Relaxed structures: P4/mbm Hf3Si2(100) on P42/mnm TaO2(110)

3 cells of Hf3Si2(100) on 4 of TaO2(110), with [010] along [1-10]; the film is strained by +4.4% and +0.2% in the plane and −1.1% along its normal. The learned potential PET-MAD placed the film on the substrate, for up to three pairs of terminations. DFT then relaxed up to 6 Å on each side of the interface, with the rest of the substrate held and the rest of the film rigid, and the same atoms of each slab alone.

The interface (36 Hf, 64 O, 24 Si and 32 Ta atoms), relaxed in r2SCAN+rVV10:
156
Lattice="0 6.9976 0 -11.4136 0 0 0 0 40.32" pbc="T T F"
O -11.408 0.004 6.865
O -8.555 0.004 6.865
O -5.702 0.004 6.865
O -2.848 0.004 6.865
O -9.981 2.078 7.998
O -7.127 2.078 7.998
O -4.274 2.078 7.998
O -1.42 2.078 7.998
O -9.981 4.9 7.979
O -7.128 4.9 7.979
O -4.274 4.9 7.979
O -1.421 4.9 7.979
Ta -9.981 6.985 8.118
Ta -7.128 6.985 8.118
Ta -4.274 6.985 8.118
Ta -1.421 6.985 8.118
Ta -11.402 3.491 8.437
Ta -8.549 3.491 8.437
Ta -5.696 3.491 8.437
Ta -2.842 3.491 8.437
O -11.411 6.989 9.607
O -8.557 6.989 9.607
O -5.704 6.989 9.607
O -2.851 6.989 9.607
O -8.561 3.501 10.284
O -5.708 3.501 10.284
O -2.854 3.501 10.284
O -0.001 3.501 10.284
O -9.991 1.504 11.686
O -7.137 1.504 11.686
O -4.284 1.504 11.686
O -1.43 1.504 11.686
O -9.987 5.492 11.69
O -7.134 5.492 11.69
O -4.28 5.492 11.69
O -1.427 5.492 11.69
Ta -8.56 6.996 11.747
Ta -5.707 6.996 11.747
Ta -2.853 6.996 11.747
Ta 0 6.996 11.747
Ta -9.985 3.498 11.827
Ta -7.132 3.498 11.827
Ta -4.278 3.498 11.827
Ta -1.425 3.498 11.827
O -8.56 3.499 13.275
O -5.707 3.499 13.275
O -2.853 3.499 13.275
O 0 3.499 13.275
O -8.56 0 13.772
O -5.707 0 13.772
O -2.853 0 13.772
O 0 0 13.772
O -7.164 1.971 15.096
O -1.459 1.96 15.126
O -10 2.036 15.18
O -4.274 2.026 15.222
O -1.433 5.045 15.202
Ta -10.046 0.027 15.282
Ta -7.007 0.026 15.304
Ta -4.306 0.019 15.328
Ta -8.462 3.505 15.272
Ta -5.784 3.494 15.342
Ta -2.757 3.504 15.253
Ta -0.074 3.491 15.342
O -9.989 4.975 15.322
O -4.296 4.968 15.295
O -7.168 5.057 15.269
Ta -1.331 0.016 15.358
O -8.544 0.135 16.739
O -2.834 6.929 16.797
O -11.353 0.155 16.857
O -5.724 0.168 16.855
O -8.643 3.273 17.191
O -2.905 3.39 17.199
O -5.681 3.327 17.29
O -0.033 3.342 17.294
O -7.163 5.323 18.424
O -9.965 5.334 18.476
Ta -9.923 3.422 18.739
Ta -7.244 3.421 18.709
Ta -4.177 3.506 18.744
Ta -1.572 3.508 18.736
O -4.496 5.445 18.666
O -1.225 5.443 18.651
Ta -8.559 6.791 18.68
O -1.42 1.407 18.848
O -4.308 1.397 18.86
O -9.835 1.456 18.922
O -7.302 1.462 18.907
Ta -11.316 6.896 18.896
Ta -5.825 6.892 18.88
Ta -2.853 6.798 18.959
O -5.714 3.334 20.183
O -0.058 3.345 20.196
O -2.87 2.979 20.389
O -8.561 3.645 20.454
Hf -8.6 1.505 20.971
Hf -4.638 1.547 21.048
Hf -1.117 1.546 21.047
Si -10.505 6.566 21.346
Si -6.686 6.573 21.321
Si -2.878 6.493 21.466
Hf -10.426 3.902 22.005
Hf -6.766 3.902 21.99
Hf -2.877 3.959 22.218
Si -10.518 1.343 22.973
Si -6.664 1.345 22.963
Si -2.881 1.28 23.128
Hf -4.809 6.216 23.441
Hf -8.59 6.286 23.375
Hf -0.958 6.216 23.452
Hf -8.589 2.718 24.382
Hf -4.809 2.777 24.388
Hf -0.956 2.777 24.393
Si -10.458 4.8 24.722
Si -6.72 4.799 24.718
Si -2.885 4.827 24.789
Hf -2.887 0.439 25.637
Hf -10.469 0.454 25.584
Hf -6.706 0.453 25.58
Si -10.492 3.07 26.457
Si -6.687 3.07 26.457
Si -2.883 3.07 26.457
Hf -8.59 5.152 26.798
Hf -4.785 5.152 26.798
Hf -0.981 5.152 26.798
Hf -8.59 1.653 27.851
Hf -4.785 1.653 27.851
Hf -0.981 1.653 27.851
Si -10.492 6.569 28.193
Si -6.688 6.569 28.193
Si -2.883 6.569 28.193
Hf -10.495 3.94 29.022
Hf -6.691 3.94 29.022
Hf -2.886 3.94 29.022
Si -10.493 1.308 29.909
Si -6.689 1.308 29.909
Si -2.884 1.308 29.909
Hf -8.591 6.259 30.264
Hf -4.786 6.259 30.264
Hf -0.982 6.259 30.264
Hf -8.591 2.765 31.249
Hf -4.787 2.765 31.249
Hf -0.982 2.765 31.249
Si -10.494 4.842 31.583
Si -6.69 4.842 31.583
Si -2.885 4.842 31.583
Hf -10.494 0.451 32.55
Hf -6.69 0.451 32.55
Hf -2.885 0.451 32.55
Si -10.495 3.157 33.284
Si -6.69 3.157 33.284
Si -2.885 3.157 33.284
Hf -8.594 5.119 33.485
Hf -4.789 5.119 33.485
Hf -0.984 5.119 33.485

The strained slab of P4/mbm Hf3Si2(100) alone (36 Hf and 24 Si atoms), relaxed in r2SCAN+rVV10:
60
Lattice="0 6.9976 0 -11.4136 0 0 0 0 25.6" pbc="T T F"
Hf -8.582 1.605 6.609
Hf -4.777 1.604 6.609
Hf -0.973 1.605 6.609
Si -10.484 6.674 6.805
Si -6.68 6.674 6.805
Si -2.875 6.674 6.804
Hf -6.679 3.95 7.58
Hf -10.484 3.95 7.58
Hf -2.875 3.95 7.58
Si -10.484 1.34 8.525
Si -6.679 1.34 8.525
Si -2.875 1.34 8.525
Hf -8.582 6.213 8.81
Hf -4.777 6.213 8.81
Hf -0.973 6.213 8.81
Hf -8.582 2.758 9.86
Hf -4.777 2.758 9.86
Hf -0.973 2.758 9.86
Si -10.484 4.8 10.203
Si -6.679 4.8 10.203
Si -2.875 4.8 10.203
Hf -10.484 0.43 11.089
Hf -6.679 0.43 11.089
Hf -2.875 0.43 11.089
Si -10.484 3.054 11.933
Si -6.679 3.054 11.933
Si -2.875 3.054 11.933
Hf -8.582 5.135 12.274
Hf -4.777 5.135 12.274
Hf -0.973 5.135 12.274
Hf -8.582 1.637 13.327
Hf -4.777 1.637 13.327
Hf -0.973 1.637 13.327
Si -10.484 6.552 13.669
Si -6.68 6.552 13.669
Si -2.875 6.552 13.669
Hf -10.487 3.923 14.498
Hf -6.682 3.923 14.498
Hf -2.878 3.923 14.498
Si -10.485 1.291 15.385
Si -6.681 1.291 15.385
Si -2.876 1.291 15.385
Hf -8.583 6.242 15.74
Hf -4.778 6.242 15.74
Hf -0.974 6.242 15.74
Hf -8.583 2.748 16.725
Hf -4.779 2.748 16.725
Hf -0.974 2.748 16.725
Si -10.486 4.826 17.059
Si -6.682 4.826 17.059
Si -2.877 4.826 17.059
Hf -10.486 0.434 18.026
Hf -6.682 0.434 18.026
Hf -2.877 0.434 18.026
Si -10.486 3.14 18.76
Si -6.682 3.14 18.76
Si -2.877 3.14 18.76
Hf -8.585 5.102 18.962
Hf -4.781 5.102 18.962
Hf -0.976 5.102 18.962

The interface (36 Hf, 64 O, 24 Si and 32 Ta atoms), relaxed in r2SCAN+rVV10:
156
Lattice="0 6.9976 0 -11.4136 0 0 0 0 40.32" pbc="T T F"
O -11.408 0.004 6.762
O -8.555 0.004 6.762
O -5.702 0.004 6.762
O -2.848 0.004 6.762
O -9.981 2.078 7.895
O -7.127 2.078 7.895
O -4.274 2.078 7.895
O -1.42 2.078 7.895
O -9.981 4.9 7.876
O -7.128 4.9 7.876
O -4.274 4.9 7.876
O -1.421 4.9 7.876
Ta -9.981 6.985 8.016
Ta -7.128 6.985 8.016
Ta -4.274 6.985 8.016
Ta -1.421 6.985 8.016
Ta -11.402 3.491 8.334
Ta -8.549 3.491 8.334
Ta -5.696 3.491 8.334
Ta -2.842 3.491 8.334
O -11.411 6.989 9.505
O -8.557 6.989 9.505
O -5.704 6.989 9.505
O -2.851 6.989 9.505
O -8.561 3.501 10.181
O -5.708 3.501 10.181
O -2.854 3.501 10.181
O -0.001 3.501 10.181
O -9.991 1.504 11.583
O -7.137 1.504 11.583
O -4.284 1.504 11.583
O -1.43 1.504 11.583
O -9.987 5.492 11.587
O -7.134 5.492 11.587
O -4.28 5.492 11.587
O -1.427 5.492 11.587
Ta -8.56 6.996 11.644
Ta -5.707 6.996 11.644
Ta -2.853 6.996 11.644
Ta 0 6.996 11.644
Ta -9.985 3.498 11.725
Ta -7.132 3.498 11.725
Ta -4.278 3.498 11.725
Ta -1.425 3.498 11.725
O -8.56 3.499 13.172
O -5.707 3.499 13.172
O -2.853 3.499 13.172
O 0 3.499 13.172
O -8.56 0 13.669
O -5.707 0 13.669
O -2.853 0 13.669
O 0 0 13.669
O -7.142 1.992 14.975
O -7.143 5.005 14.982
O -1.477 1.917 15.052
O -9.985 2.027 15.127
O -4.299 2.012 15.122
O -9.983 4.975 15.139
O -4.299 4.989 15.132
O -1.483 5.08 15.072
Ta -10.115 0.003 15.2
Ta -7.124 0 15.208
Ta -4.111 0.003 15.217
Ta -1.369 0 15.239
Ta -8.522 3.496 15.156
Ta -5.74 3.497 15.156
Ta -2.737 3.493 15.223
Ta -0.139 3.495 15.225
O -8.551 0.022 16.421
O -5.686 0.022 16.402
O -2.891 0.041 16.746
O -11.348 0.043 16.766
O -8.444 3.5 17.122
O -5.83 3.501 17.12
O -11.095 3.503 17.168
O -3.184 3.502 17.17
Ta -1.433 3.521 18.117
O -1.424 1.577 18.446
O -1.422 5.465 18.38
Ta -9.75 3.698 18.604
Ta -4.526 3.697 18.606
Ta -7.133 3.619 18.693
O -9.875 5.629 18.685
O -4.391 5.635 18.679
Ta -2.771 0.021 18.912
Ta -0.084 0.02 18.897
O -9.933 1.517 18.946
O -4.333 1.519 18.942
O -7.133 5.678 18.919
O -7.132 1.431 19.131
Ta -8.607 6.952 19.656
Ta -5.657 6.95 19.657
O -2.75 3.632 19.81
O -0.105 3.631 19.81
O -8.671 3.455 20.349
O -5.601 3.452 20.353
Hf -10.559 2.141 20.927
Hf -3.71 2.141 20.925
Hf -7.137 2.147 21.175
Hf -1.426 4.465 21.473
Si -10.859 6.507 21.509
Si -3.408 6.506 21.508
Si -7.135 6.468 21.796
Hf -8.982 4.516 22.255
Hf -5.289 4.516 22.255
Hf -1.428 1.013 22.927
Hf -9.034 0.949 23.225
Hf -5.237 0.949 23.225
Si -10.999 3.095 23.394
Si -3.271 3.094 23.394
Si -7.135 3.085 23.6
Hf -11.066 5.708 24.224
Hf -3.203 5.708 24.223
Hf -7.135 5.719 24.366
Si -10.977 1.327 25.136
Si -3.293 1.327 25.135
Si -7.135 1.333 25.237
Hf -9.092 3.421 25.52
Hf -5.177 3.421 25.52
Hf -1.428 3.415 25.483
Hf -9.037 6.915 26.562
Hf -5.232 6.915 26.562
Hf -1.428 6.915 26.562
Si -10.94 4.833 26.903
Si -7.135 4.833 26.903
Si -3.331 4.833 26.903
Hf -10.939 2.207 27.761
Hf -7.135 2.207 27.761
Hf -3.33 2.207 27.761
Si -10.94 6.578 28.62
Si -7.135 6.578 28.62
Si -3.33 6.578 28.62
Hf -9.037 4.47 28.954
Hf -5.232 4.47 28.954
Hf -1.428 4.47 28.954
Hf -9.038 1.004 30.022
Hf -5.233 1.004 30.022
Hf -1.429 1.004 30.022
Si -10.94 3.068 30.375
Si -7.135 3.068 30.375
Si -3.331 3.068 30.375
Hf -10.941 5.705 31.152
Hf -7.136 5.705 31.152
Hf -3.332 5.705 31.152
Si -10.94 1.34 32.135
Si -7.135 1.34 32.135
Si -3.33 1.34 32.135
Hf -9.039 3.465 32.414
Hf -5.235 3.465 32.414
Hf -1.43 3.465 32.414
Hf -9.039 6.776 33.299
Hf -5.234 6.776 33.299
Hf -1.429 6.776 33.299
Si -10.938 4.941 33.715
Si -7.134 4.941 33.715
Si -3.329 4.941 33.715

The strained slab of P4/mbm Hf3Si2(100) alone (36 Hf and 24 Si atoms), relaxed in r2SCAN+rVV10:
60
Lattice="0 6.9976 0 -11.4136 0 0 0 0 25.92" pbc="T T F"
Hf -10.944 1.949 6.565
Hf -7.14 1.949 6.565
Hf -3.335 1.949 6.565
Si -10.944 6.318 7.324
Si -7.139 6.318 7.324
Si -3.335 6.318 7.324
Hf -9.041 4.277 7.682
Hf -5.237 4.277 7.682
Hf -1.432 4.277 7.682
Hf -9.041 0.753 8.703
Hf -5.237 0.753 8.703
Hf -1.432 0.753 8.703
Si -10.944 2.828 9.048
Si -7.139 2.828 9.048
Si -3.335 2.828 9.048
Hf -10.944 5.443 9.914
Hf -7.139 5.443 9.914
Hf -3.335 5.443 9.914
Si -10.944 1.078 10.784
Si -7.139 1.078 10.784
Si -3.335 1.078 10.784
Hf -9.041 3.176 11.105
Hf -5.237 3.176 11.105
Hf -1.432 3.176 11.105
Hf -9.041 6.67 12.174
Hf -5.237 6.67 12.174
Hf -1.432 6.67 12.174
Si -10.944 4.588 12.516
Si -7.139 4.588 12.516
Si -3.335 4.588 12.516
Hf -10.943 1.962 13.374
Hf -7.139 1.962 13.374
Hf -3.334 1.962 13.374
Si -10.944 6.333 14.233
Si -7.139 6.333 14.233
Si -3.335 6.333 14.233
Hf -9.041 4.225 14.567
Hf -5.237 4.225 14.567
Hf -1.432 4.225 14.567
Hf -9.042 0.759 15.635
Hf -5.237 0.759 15.635
Hf -1.433 0.759 15.635
Si -10.944 2.823 15.988
Si -7.139 2.823 15.988
Si -3.335 2.823 15.988
Hf -10.945 5.46 16.765
Hf -7.141 5.46 16.765
Hf -3.336 5.46 16.765
Si -10.944 1.094 17.748
Si -7.139 1.094 17.748
Si -3.335 1.094 17.748
Hf -9.044 3.219 18.027
Hf -5.239 3.219 18.027
Hf -1.435 3.219 18.027
Hf -9.043 6.531 18.912
Hf -5.238 6.531 18.912
Hf -1.434 6.531 18.912
Si -10.943 4.696 19.328
Si -7.138 4.696 19.328
Si -3.334 4.696 19.328

The interface (36 Hf, 64 O, 24 Si and 32 Ta atoms), relaxed in r2SCAN+rVV10:
156
Lattice="0 6.9976 0 -11.4136 0 0 0 0 40.32" pbc="T T F"
O -11.408 0.004 6.569
O -8.555 0.004 6.569
O -5.702 0.004 6.569
O -2.848 0.004 6.569
O -9.981 2.078 7.702
O -7.127 2.078 7.702
O -4.274 2.078 7.702
O -1.42 2.078 7.702
O -9.981 4.9 7.683
O -7.128 4.9 7.683
O -4.274 4.9 7.683
O -1.421 4.9 7.683
Ta -9.981 6.985 7.822
Ta -7.128 6.985 7.822
Ta -4.274 6.985 7.822
Ta -1.421 6.985 7.822
Ta -11.402 3.491 8.141
Ta -8.549 3.491 8.141
Ta -5.696 3.491 8.141
Ta -2.842 3.491 8.141
O -11.411 6.989 9.311
O -8.557 6.989 9.311
O -5.704 6.989 9.311
O -2.851 6.989 9.311
O -8.561 3.501 9.988
O -5.708 3.501 9.988
O -2.854 3.501 9.988
O -0.001 3.501 9.988
O -9.991 1.504 11.39
O -7.137 1.504 11.39
O -4.284 1.504 11.39
O -1.43 1.504 11.39
O -9.987 5.492 11.394
O -7.134 5.492 11.394
O -4.28 5.492 11.394
O -1.427 5.492 11.394
Ta -9.985 3.498 11.531
Ta -7.132 3.498 11.531
Ta -4.278 3.498 11.531
Ta -1.425 3.498 11.531
Ta -8.56 6.996 11.45
Ta -5.707 6.996 11.45
Ta -2.853 6.996 11.45
Ta 0 6.996 11.45
O -8.56 3.499 12.979
O -5.707 3.499 12.979
O -2.853 3.499 12.979
O 0 3.499 12.979
O -8.56 0 13.476
O -5.707 0 13.476
O -2.853 0 13.476
O 0 0 13.476
O -9.955 1.939 14.894
O -4.357 1.943 14.892
O -7.15 2.02 14.919
O -1.43 2.023 14.896
Ta -8.687 3.504 14.948
O -7.133 4.994 14.863
O -1.438 4.959 14.943
O -9.971 5.054 14.878
O -4.34 5.059 14.91
Ta -7.14 6.991 14.898
Ta -10.19 0 15.041
Ta -4.085 0.009 15.038
Ta -1.435 0.009 15.025
Ta -11.354 3.494 15.026
Ta -5.639 3.509 14.993
Ta -2.975 3.499 14.968
O -8.545 6.973 16.284
O -5.728 6.977 16.292
O -2.843 0.027 16.543
O -0.029 0.01 16.542
O -2.718 3.397 16.873
O -8.386 3.625 16.866
O -0.072 3.428 16.97
O -5.799 3.503 16.955
O -4.224 5.442 18.103
O -10.009 5.455 18.106
O -9.969 1.453 18.205
O -4.309 1.469 18.237
Ta -9.879 3.419 18.302
Ta -4.214 3.427 18.346
O -1.421 5.472 18.319
O -7.118 1.266 18.427
Ta -7.197 3.178 18.366
Ta -1.521 3.469 18.444
Ta -5.539 6.866 18.439
O -1.415 1.475 18.461
Ta -8.707 6.875 18.485
O -7.118 5.575 18.597
Ta -0.013 6.953 18.77
Ta -2.833 6.943 18.853
O -5.761 3.671 19.688
O -11.286 3.563 19.758
O -8.516 3.768 19.773
O -2.952 3.426 19.962
Hf -7.067 5.015 20.831
Si -9.169 6.903 20.945
Si -4.896 6.878 20.893
Si -1.326 6.803 21.031
Hf -10.886 4.742 21.373
Hf -3.185 4.774 21.441
Hf -7.037 1.311 22.328
Hf -10.886 1.371 22.42
Hf -3.185 1.389 22.372
Si -8.877 3.417 22.694
Si -5.215 3.429 22.693
Si -1.308 3.428 22.812
Hf -8.905 6.049 23.499
Hf -5.187 6.052 23.496
Hf -1.312 6.058 23.581
Si -8.939 1.671 24.398
Si -5.128 1.673 24.39
Si -1.331 1.671 24.458
Hf -10.81 3.745 24.774
Hf -7.038 3.728 24.755
Hf -3.257 3.751 24.757
Hf -10.83 0.246 25.812
Hf -3.242 0.246 25.806
Hf -7.033 0.257 25.785
Si -8.938 5.173 26.141
Si -5.134 5.173 26.141
Si -1.329 5.173 26.141
Hf -8.938 2.547 27
Hf -5.133 2.547 27
Hf -1.329 2.547 27
Si -8.938 6.918 27.858
Si -5.134 6.918 27.858
Si -1.329 6.918 27.858
Hf -10.84 4.837 28.2
Hf -7.036 4.837 28.2
Hf -3.231 4.837 28.2
Hf -10.841 1.338 29.23
Hf -7.037 1.338 29.23
Hf -3.232 1.338 29.23
Si -8.938 3.424 29.577
Si -5.133 3.424 29.577
Si -1.329 3.424 29.577
Hf -8.938 6.058 30.447
Hf -5.134 6.058 30.447
Hf -1.329 6.058 30.447
Si -8.938 1.683 31.29
Si -5.133 1.683 31.29
Si -1.329 1.683 31.29
Hf -10.84 3.754 31.644
Hf -7.035 3.754 31.644
Hf -3.231 3.754 31.644
Hf -10.842 0.284 32.621
Hf -7.038 0.284 32.621
Hf -3.233 0.284 32.621
Si -8.938 5.224 33.042
Si -5.134 5.224 33.042
Si -1.329 5.224 33.042
Hf -8.938 2.605 33.78
Hf -5.134 2.605 33.78
Hf -1.329 2.605 33.78

The strained slab of P4/mbm Hf3Si2(100) alone (36 Hf and 24 Si atoms), relaxed in r2SCAN+rVV10:
60
Lattice="0 6.9976 0 -11.4136 0 0 0 0 25.92" pbc="T T F"
Si -8.974 6.81 6.551
Si -5.169 6.81 6.551
Si -1.365 6.81 6.551
Hf -10.876 5 6.991
Hf -7.072 5 6.991
Hf -3.267 5 6.991
Hf -10.876 1.248 7.863
Hf -7.071 1.248 7.863
Hf -3.267 1.248 7.863
Si -8.974 3.412 8.183
Si -5.169 3.412 8.183
Si -1.365 3.412 8.183
Hf -8.974 6.012 9.142
Hf -5.169 6.012 9.142
Hf -1.365 6.012 9.142
Si -8.974 1.653 9.934
Si -5.169 1.653 9.934
Si -1.365 1.653 9.934
Hf -10.876 3.711 10.262
Hf -7.071 3.711 10.262
Hf -3.267 3.71 10.262
Hf -10.876 0.233 11.36
Hf -7.071 0.233 11.36
Hf -3.267 0.233 11.36
Si -8.974 5.133 11.689
Si -5.169 5.133 11.689
Si -1.365 5.133 11.689
Hf -8.973 2.507 12.547
Hf -5.169 2.507 12.547
Hf -1.364 2.507 12.547
Si -8.974 6.878 13.406
Si -5.169 6.878 13.406
Si -1.365 6.878 13.406
Hf -10.876 4.797 13.747
Hf -7.071 4.797 13.747
Hf -3.267 4.797 13.747
Hf -10.877 1.298 14.778
Hf -7.072 1.298 14.778
Hf -3.267 1.298 14.778
Si -8.973 3.384 15.124
Si -5.169 3.384 15.124
Si -1.364 3.384 15.124
Hf -8.974 6.017 15.995
Hf -5.17 6.017 15.995
Hf -1.365 6.017 15.995
Si -8.973 1.643 16.838
Si -5.169 1.643 16.838
Si -1.364 1.643 16.838
Hf -10.876 3.714 17.191
Hf -7.071 3.714 17.191
Hf -3.266 3.714 17.191
Hf -10.878 0.244 18.169
Hf -7.073 0.244 18.169
Hf -3.268 0.244 18.169
Si -8.974 5.184 18.589
Si -5.169 5.184 18.589
Si -1.365 5.184 18.589
Hf -8.974 2.565 19.327
Hf -5.169 2.565 19.327
Hf -1.365 2.565 19.327
